Relaxed structures from a DFT study of SiMe3(NMe2) adsorbed on Mo(110), with half a layer of O in threefold hollows (2×1)

They can include metastable forms and reference structures, such as a clean host or a free molecule. Learned potentials proposed many of the starting structures, and made any amorphous part.

A slab (C5H15Mo64NO8Si), relaxed in r2SCAN+rVV10 with the first 32 atoms held:
94
Lattice="10.8912 0 0 -3.6304 10.2683 0 0 0 29" pbc="T T F"
Mo 0.908 1.284 5
Mo 3.63 1.284 5
Mo 6.353 1.284 5
Mo 9.076 1.284 5
Mo 0 3.851 5
Mo 2.723 3.851 5
Mo 5.446 3.851 5
Mo 8.168 3.851 5
Mo -0.908 6.418 5
Mo 1.815 6.418 5
Mo 4.538 6.418 5
Mo 7.261 6.418 5
Mo -1.815 8.985 5
Mo 0.908 8.985 5
Mo 3.63 8.985 5
Mo 6.353 8.985 5
Mo 0 0 7.223
Mo 2.723 0 7.223
Mo 5.446 0 7.223
Mo 8.168 0 7.223
Mo -0.908 2.567 7.223
Mo 1.815 2.567 7.223
Mo 4.538 2.567 7.223
Mo 7.261 2.567 7.223
Mo -1.815 5.134 7.223
Mo 0.908 5.134 7.223
Mo 3.63 5.134 7.223
Mo 6.353 5.134 7.223
Mo -2.723 7.701 7.223
Mo 0 7.701 7.223
Mo 2.723 7.701 7.223
Mo 5.446 7.701 7.223
Mo 3.608 1.292 9.421
Mo 9.059 1.298 9.428
Mo 2.702 3.861 9.418
Mo 8.137 3.871 9.444
Mo 1.799 6.431 9.427
Mo 0.89 9.002 9.427
Mo 6.337 8.999 9.426
Mo 0.903 1.292 9.482
Mo 6.352 1.291 9.481
Mo -0.006 3.86 9.483
Mo 5.438 3.857 9.481
Mo -0.911 6.425 9.485
Mo 4.545 6.416 9.488
Mo 7.235 6.424 9.455
Mo -1.823 8.988 9.484
Mo 3.626 8.993 9.48
Mo 5.345 0.081 11.631
Mo 10.79 0.078 11.631
Mo 4.425 2.646 11.6
Mo 9.889 2.644 11.626
Mo 3.528 5.207 11.613
Mo 8.988 5.206 11.624
Mo 2.613 7.793 11.619
Mo 8.059 7.803 11.634
Mo 1.835 2.535 11.692
Mo 7.278 2.541 11.688
Mo 0.943 5.103 11.695
Mo 0.03 7.675 11.693
Mo 5.462 7.678 11.688
Mo -0.881 10.244 11.694
Mo 4.563 10.246 11.692
Mo 6.428 5.127 11.868
O 1.311 0.913 12.815
O 6.764 0.914 12.814
O 5.819 3.411 12.816
O 0.403 3.484 12.817
O -0.488 6.048 12.812
O 4.868 6.082 12.816
O -1.388 8.625 12.816
O 4.036 8.626 12.809
H 8.823 4.253 14.184
H -2.174 6.605 14.266
H 3.717 4.203 14.375
H 7.157 7.458 14.373
N 7.031 5.344 14.516
H 7.44 3.276 14.72
C 7.947 4.235 14.844
C 7.743 6.617 14.756
H 4.479 7.413 14.834
H 4.766 3.002 15.133
C 4.321 3.99 15.259
Si 5.587 5.302 15.636
H 7.923 6.795 15.826
C 4.813 6.991 15.78
H 8.324 4.306 15.871
H 3.644 3.946 16.118
H 5.482 7.706 16.263
H 3.935 6.89 16.426
C 6.251 4.876 17.342
H 6.558 3.832 17.429
H 7.089 5.503 17.656
H 5.443 5.037 18.062

A slab (C5H15Mo64NO8Si), relaxed in r2SCAN+rVV10 with the first 32 atoms held:
94
Lattice="10.8912 0 0 -3.6304 10.2683 0 0 0 29" pbc="T T F"
Mo 0.908 1.284 5
Mo 3.63 1.284 5
Mo 6.353 1.284 5
Mo 9.076 1.284 5
Mo 0 3.851 5
Mo 2.723 3.851 5
Mo 5.446 3.851 5
Mo 8.168 3.851 5
Mo -0.908 6.418 5
Mo 1.815 6.418 5
Mo 4.538 6.418 5
Mo 7.261 6.418 5
Mo -1.815 8.985 5
Mo 0.908 8.985 5
Mo 3.63 8.985 5
Mo 6.353 8.985 5
Mo 0 0 7.223
Mo 2.723 0 7.223
Mo 5.446 0 7.223
Mo 8.168 0 7.223
Mo -0.908 2.567 7.223
Mo 1.815 2.567 7.223
Mo 4.538 2.567 7.223
Mo 7.261 2.567 7.223
Mo -1.815 5.134 7.223
Mo 0.908 5.134 7.223
Mo 3.63 5.134 7.223
Mo 6.353 5.134 7.223
Mo -2.723 7.701 7.223
Mo 0 7.701 7.223
Mo 2.723 7.701 7.223
Mo 5.446 7.701 7.223
Mo 3.61 1.299 9.427
Mo 9.057 1.297 9.429
Mo 2.702 3.865 9.428
Mo 8.151 3.868 9.436
Mo 1.796 6.433 9.426
Mo 7.25 6.428 9.44
Mo 0.889 9.003 9.426
Mo 6.335 8.999 9.429
Mo 0.9 1.292 9.485
Mo 6.349 1.292 9.483
Mo -0.012 3.864 9.488
Mo 5.442 3.859 9.483
Mo -0.915 6.425 9.492
Mo 4.534 6.425 9.481
Mo -1.823 8.993 9.484
Mo 3.625 8.993 9.482
Mo 5.335 0.083 11.628
Mo 10.782 0.079 11.632
Mo 4.419 2.642 11.625
Mo 9.869 2.648 11.625
Mo 3.51 5.216 11.624
Mo 2.614 7.783 11.627
Mo 8.055 7.783 11.635
Mo 1.83 2.536 11.697
Mo 7.273 2.533 11.691
Mo 0.925 5.107 11.69
Mo 6.367 5.1 11.695
Mo 8.957 5.195 11.69
Mo 0.022 7.677 11.685
Mo 5.458 7.673 11.687
Mo -0.89 10.243 11.694
Mo 4.557 10.237 11.697
O 1.298 0.913 12.815
O 6.75 0.909 12.815
O 0.4 3.481 12.814
O 5.832 3.472 12.807
O 4.934 6.046 12.804
O -0.487 6.074 12.812
O -1.4 8.622 12.809
O 4.028 8.613 12.812
H 6.913 7.349 14.085
H 8.893 2.695 14.479
H 7.175 2.994 14.803
H -0.376 4.43 14.79
H 5.292 4.624 14.824
N 8.435 4.669 15.046
H -2.569 7.814 15.044
C 8.186 3.234 15.127
C 7.314 7.401 15.106
C -1.074 4.956 15.443
H -0.867 6.024 15.362
H 6.69 8.109 15.657
C 5.575 4.943 15.825
Si 7.271 5.707 15.89
H 8.332 2.838 16.145
H 4.838 5.678 16.16
H 5.51 4.081 16.494
H -0.881 4.636 16.478
C 7.769 5.881 17.689
H -2.19 6.435 17.814
H 7.89 4.907 18.169
H 6.99 6.419 18.237

A slab (C5H15Mo64NO8Si), relaxed in r2SCAN+rVV10 with the first 32 atoms held:
94
Lattice="10.8912 0 0 -3.6304 10.2683 0 0 0 29" pbc="T T F"
Mo 0.908 1.284 5
Mo 3.63 1.284 5
Mo 6.353 1.284 5
Mo 9.076 1.284 5
Mo 0 3.851 5
Mo 2.723 3.851 5
Mo 5.446 3.851 5
Mo 8.168 3.851 5
Mo -0.908 6.418 5
Mo 1.815 6.418 5
Mo 4.538 6.418 5
Mo 7.261 6.418 5
Mo -1.815 8.985 5
Mo 0.908 8.985 5
Mo 3.63 8.985 5
Mo 6.353 8.985 5
Mo 0 0 7.223
Mo 2.723 0 7.223
Mo 5.446 0 7.223
Mo 8.168 0 7.223
Mo -0.908 2.567 7.223
Mo 1.815 2.567 7.223
Mo 4.538 2.567 7.223
Mo 7.261 2.567 7.223
Mo -1.815 5.134 7.223
Mo 0.908 5.134 7.223
Mo 3.63 5.134 7.223
Mo 6.353 5.134 7.223
Mo -2.723 7.701 7.223
Mo 0 7.701 7.223
Mo 2.723 7.701 7.223
Mo 5.446 7.701 7.223
Mo 3.61 1.295 9.418
Mo 9.045 1.304 9.448
Mo 2.707 3.864 9.426
Mo 1.799 6.435 9.426
Mo 7.246 6.432 9.424
Mo 0.882 8.991 9.418
Mo 6.334 9.001 9.43
Mo 0.901 1.293 9.485
Mo 6.346 1.29 9.483
Mo 5.452 3.848 9.487
Mo -0.003 3.858 9.486
Mo 8.143 3.853 9.455
Mo -0.916 6.421 9.482
Mo 4.535 6.426 9.479
Mo -1.822 8.993 9.482
Mo 3.628 8.993 9.48
Mo 5.325 0.069 11.593
Mo 10.792 0.077 11.631
Mo 4.434 2.641 11.616
Mo 9.893 2.64 11.636
Mo 3.527 5.224 11.62
Mo 8.972 5.233 11.627
Mo 2.619 7.782 11.628
Mo 8.066 7.782 11.629
Mo 1.85 2.538 11.692
Mo 0.942 5.114 11.69
Mo 6.376 5.115 11.682
Mo 0.022 7.675 11.694
Mo 5.47 7.676 11.692
Mo -0.892 10.237 11.691
Mo 4.551 10.239 11.695
Mo 7.337 2.544 11.875
O 6.697 0.828 12.823
O 1.308 0.922 12.819
O 0.431 3.499 12.808
O 5.794 3.528 12.8
O -0.485 6.052 12.817
O 4.948 6.055 12.809
O -1.415 8.615 12.817
O 4.038 8.606 12.815
H 8.741 4.587 14.221
H 4.561 1.569 14.278
H -0.884 2.612 14.347
H 9.224 1.019 14.467
N 7.894 2.672 14.528
H 7.026 4.597 14.698
C 9.202 2.05 14.824
H 3.493 9.768 14.846
C 7.988 4.106 14.855
H 4.625 3.18 15.012
C 4.872 2.129 15.164
Si 6.662 1.854 15.606
C 7.04 0.039 15.789
H 9.42 2.045 15.902
H 8.303 4.27 15.892
H 4.278 1.761 16.007
H 2.588 9.859 16.356
H 4.323 10.141 16.365
C 6.869 2.615 17.313
H 6.495 3.639 17.37
H 7.901 2.611 17.671
H 6.284 2.015 18.017

A slab (C5H15Mo64NO8Si), relaxed in r2SCAN+rVV10 with the first 32 atoms held:
94
Lattice="10.8912 0 0 -3.6304 10.2683 0 0 0 29" pbc="T T F"
Mo 0.908 1.284 5
Mo 3.63 1.284 5
Mo 6.353 1.284 5
Mo 9.076 1.284 5
Mo 0 3.851 5
Mo 2.723 3.851 5
Mo 5.446 3.851 5
Mo 8.168 3.851 5
Mo -0.908 6.418 5
Mo 1.815 6.418 5
Mo 4.538 6.418 5
Mo 7.261 6.418 5
Mo -1.815 8.985 5
Mo 0.908 8.985 5
Mo 3.63 8.985 5
Mo 6.353 8.985 5
Mo 0 0 7.223
Mo 2.723 0 7.223
Mo 5.446 0 7.223
Mo 8.168 0 7.223
Mo -0.908 2.567 7.223
Mo 1.815 2.567 7.223
Mo 4.538 2.567 7.223
Mo 7.261 2.567 7.223
Mo -1.815 5.134 7.223
Mo 0.908 5.134 7.223
Mo 3.63 5.134 7.223
Mo 6.353 5.134 7.223
Mo -2.723 7.701 7.223
Mo 0 7.701 7.223
Mo 2.723 7.701 7.223
Mo 5.446 7.701 7.223
Mo 3.616 1.304 9.444
Mo 9.055 1.298 9.424
Mo 2.716 3.858 9.445
Mo 8.151 3.868 9.421
Mo 1.797 6.431 9.429
Mo 7.243 6.438 9.423
Mo 0.889 8.998 9.431
Mo 6.332 9 9.424
Mo 0.902 1.292 9.48
Mo 6.338 1.298 9.488
Mo -0.004 3.857 9.481
Mo 5.436 3.858 9.495
Mo -0.912 6.427 9.483
Mo 4.53 6.428 9.482
Mo -1.819 8.993 9.48
Mo 3.621 8.993 9.484
Mo 5.324 0.077 11.632
Mo 10.765 0.071 11.617
Mo 9.862 2.653 11.623
Mo 3.52 5.214 11.63
Mo 8.971 5.216 11.623
Mo 2.613 7.774 11.635
Mo 8.056 7.785 11.627
Mo 1.823 2.531 11.692
Mo 7.279 2.546 11.674
Mo 4.411 2.619 11.74
Mo 0.925 5.104 11.695
Mo 6.375 5.116 11.678
Mo 0.019 7.668 11.696
Mo 5.461 7.68 11.692
Mo -0.905 10.233 11.686
Mo 4.548 10.239 11.69
O 1.28 0.895 12.794
O 6.761 0.928 12.802
O 0.391 3.477 12.81
O 5.895 3.522 12.815
O -0.511 6.045 12.812
O 4.95 6.06 12.805
O -1.417 8.61 12.813
O 4.016 8.617 12.817
H 0.819 10.131 14.167
H 3.155 4.571 14.479
H 1.72 2.677 14.609
H 7.101 2.534 14.681
H 4.889 4.431 14.801
N 3.821 2.609 14.859
H 2.321 9.743 15.007
H 2.353 1.092 15.055
C 3.911 4.053 15.086
C 1.324 10.165 15.143
C 2.465 2.164 15.219
C 6.718 2.432 15.693
Si 5.026 1.66 15.776
H 0.758 9.511 15.811
H 3.708 4.318 16.136
H 6.726 3.416 16.166
H 7.41 1.796 16.253
H 2.239 2.389 16.271
C 4.543 1.655 17.591
H 3.612 1.119 17.782
H 4.441 2.667 17.991
H 5.33 1.16 18.167

A slab (C5H15Mo64NO8Si), relaxed in rev-vdW-DF2 with the first 32 atoms held:
94
Lattice="10.9054 0 0 -3.6351 10.2817 0 0 0 29.0377" pbc="T T F"
Mo 0.909 1.286 5.007
Mo 3.635 1.286 5.007
Mo 6.361 1.286 5.007
Mo 9.088 1.286 5.007
Mo 0 3.856 5.007
Mo 2.727 3.856 5.007
Mo 5.453 3.856 5.007
Mo 8.179 3.856 5.007
Mo -0.909 6.426 5.007
Mo 1.817 6.426 5.007
Mo 4.544 6.426 5.007
Mo 7.27 6.426 5.007
Mo -1.817 8.997 5.007
Mo 0.909 8.997 5.007
Mo 3.635 8.997 5.007
Mo 6.361 8.997 5.007
Mo 0 0 7.232
Mo 2.727 0 7.232
Mo 5.453 0 7.232
Mo 8.179 0 7.232
Mo -0.909 2.57 7.232
Mo 1.817 2.57 7.232
Mo 4.544 2.57 7.232
Mo 7.27 2.57 7.232
Mo -1.817 5.141 7.232
Mo 0.909 5.141 7.232
Mo 3.635 5.141 7.232
Mo 6.361 5.141 7.232
Mo -2.727 7.711 7.232
Mo 0 7.711 7.232
Mo 2.727 7.711 7.232
Mo 5.453 7.711 7.232
Mo 3.612 1.295 9.432
Mo 9.069 1.3 9.439
Mo 2.704 3.867 9.43
Mo 1.799 6.44 9.438
Mo 0.89 9.014 9.438
Mo 6.344 9.011 9.438
Mo 0.902 1.293 9.495
Mo 6.358 1.292 9.493
Mo -0.007 3.865 9.496
Mo 5.446 3.865 9.498
Mo 8.148 3.876 9.451
Mo -0.913 6.435 9.496
Mo 4.548 6.426 9.499
Mo 7.243 6.434 9.463
Mo -1.827 9 9.496
Mo 3.629 9.005 9.492
Mo 5.346 0.088 11.646
Mo 10.798 0.086 11.647
Mo 4.426 2.651 11.619
Mo 9.896 2.654 11.643
Mo 3.527 5.221 11.628
Mo 8.992 5.222 11.636
Mo 2.613 7.808 11.635
Mo 8.067 7.815 11.648
Mo 1.828 2.545 11.703
Mo 7.279 2.55 11.698
Mo 0.934 5.116 11.705
Mo 0.019 7.691 11.703
Mo 5.461 7.692 11.701
Mo -0.893 10.262 11.704
Mo 4.559 10.264 11.703
Mo 6.417 5.136 11.856
O 1.315 0.918 12.84
O 6.774 0.919 12.839
O 5.826 3.428 12.836
O 0.405 3.491 12.841
O -0.489 6.059 12.835
O 4.882 6.089 12.839
O -1.392 8.638 12.84
O 4.043 8.639 12.833
H 8.802 4.206 14.27
H -2.139 6.571 14.364
H 3.746 4.23 14.452
H 7.218 7.465 14.485
N 7.05 5.351 14.661
H 7.39 3.26 14.819
C 7.794 6.61 14.874
H 4.507 7.436 14.882
C 7.934 4.207 14.953
H 4.791 3.015 15.224
C 4.333 4.006 15.355
Si 5.59 5.331 15.764
H 8 6.802 15.947
C 4.813 7.032 15.854
H 8.337 4.243 15.982
H 3.631 3.945 16.203
H 5.478 7.759 16.343
H 3.908 6.95 16.48
C 6.227 4.927 17.496
H 6.546 3.88 17.599
H 7.062 5.571 17.811
H 5.404 5.09 18.21

A slab (C5H15Mo64NO8Si), relaxed in vdW-DF2 with the first 32 atoms held:
94
Lattice="11.1831 0 0 -3.7277 10.5435 0 0 0 29.7772" pbc="T T F"
Mo 0.932 1.318 5.134
Mo 3.727 1.318 5.134
Mo 6.523 1.318 5.134
Mo 9.319 1.318 5.134
Mo 0 3.954 5.134
Mo 2.796 3.954 5.134
Mo 5.592 3.954 5.134
Mo 8.387 3.954 5.134
Mo -0.932 6.59 5.134
Mo 1.864 6.59 5.134
Mo 4.66 6.59 5.134
Mo 7.456 6.59 5.134
Mo -1.864 9.226 5.134
Mo 0.932 9.226 5.134
Mo 3.727 9.226 5.134
Mo 6.523 9.226 5.134
Mo 0 0 7.417
Mo 2.796 0 7.417
Mo 5.592 0 7.417
Mo 8.387 0 7.417
Mo -0.932 2.636 7.417
Mo 1.864 2.636 7.417
Mo 4.66 2.636 7.417
Mo 7.456 2.636 7.417
Mo -1.864 5.272 7.417
Mo 0.932 5.272 7.417
Mo 3.727 5.272 7.417
Mo 6.523 5.272 7.417
Mo -2.796 7.907 7.417
Mo 0 7.907 7.417
Mo 2.796 7.907 7.417
Mo 5.592 7.907 7.417
Mo 0.928 1.326 9.741
Mo 3.706 1.335 9.681
Mo 6.522 1.326 9.739
Mo 9.299 1.333 9.681
Mo -0.007 3.965 9.742
Mo 2.774 3.97 9.682
Mo 5.59 3.962 9.739
Mo 8.367 3.972 9.685
Mo -0.936 6.597 9.744
Mo 1.843 6.606 9.68
Mo 4.658 6.597 9.737
Mo 7.44 6.603 9.687
Mo -1.868 9.234 9.739
Mo 0.912 9.245 9.681
Mo 3.724 9.233 9.739
Mo 6.503 9.242 9.68
Mo 5.46 0.088 11.944
Mo 11.053 0.085 11.946
Mo 4.523 2.717 11.943
Mo 10.117 2.722 11.938
Mo 3.59 5.359 11.941
Mo 2.666 7.994 11.944
Mo 8.255 7.997 11.942
Mo 1.893 2.597 12.014
Mo 7.481 2.594 12.004
Mo 0.963 5.235 12.008
Mo 6.554 5.23 12.012
Mo 9.181 5.345 11.979
Mo 0.033 7.873 12.006
Mo 5.62 7.87 12.003
Mo -0.901 10.508 12.013
Mo 4.692 10.504 12.012
O 1.336 0.927 13.138
O 6.934 0.925 13.136
O 0.41 3.564 13.135
O 5.995 3.556 13.132
O -0.509 6.216 13.133
O 5.071 6.199 13.129
O -1.446 8.838 13.133
O 4.138 8.834 13.135
H 7.108 7.538 14.757
H 9.033 2.754 15.04
H -0.511 4.477 15.261
H 5.438 4.864 15.311
H 7.326 3.05 15.408
C 8.346 3.274 15.718
N 8.602 4.732 15.668
H -2.613 7.898 15.682
H -0.947 6.083 15.841
C 7.544 7.529 15.762
C -1.152 5.019 15.958
C 5.697 5.09 16.346
H 6.977 8.245 16.366
Si 7.437 5.798 16.512
H 8.51 2.852 16.724
H 4.974 5.824 16.716
H 5.574 4.179 16.939
H -0.876 4.715 16.98
C 7.882 5.907 18.356
H 8.848 6.391 18.52
H 7.923 4.915 18.817
H 7.127 6.488 18.895
